Relaxed structures from a DFT study of gaseous CdMe2; name: dimethylcadmium

They can include metastable forms and fragments. An ion may have rearranged or come apart. Learned potentials proposed many of the starting structures.

The neutral form of CdMe2 (2 C, 1 Cd and 6 H atoms, singlet), relaxed in ωB97X-D3(BJ):
9
pbc="F F F"
Cd 0 0 0
C -1.63 1.261 -0.461
H -2.34 1.298 0.368
H -1.29 2.28 -0.661
H -2.162 0.902 -1.346
C 1.63 -1.261 0.461
H 1.7 -2.084 -0.254
H 1.521 -1.69 1.46
H 2.571 -0.707 0.433

The cation of CdMe2 (2 C, 1 Cd and 6 H atoms, charge +1, doublet), relaxed in ωB97X-D3(BJ):
9
pbc="F F F"
Cd 0 -0.002 -0.004
C -1.726 1.331 -0.484
H -2.296 1.305 0.441
H -1.229 2.273 -0.707
H -2.176 0.822 -1.333
C 1.725 -1.331 0.485
H 1.683 -2.062 -0.319
H 1.457 -1.698 1.472
H 2.562 -0.638 0.449
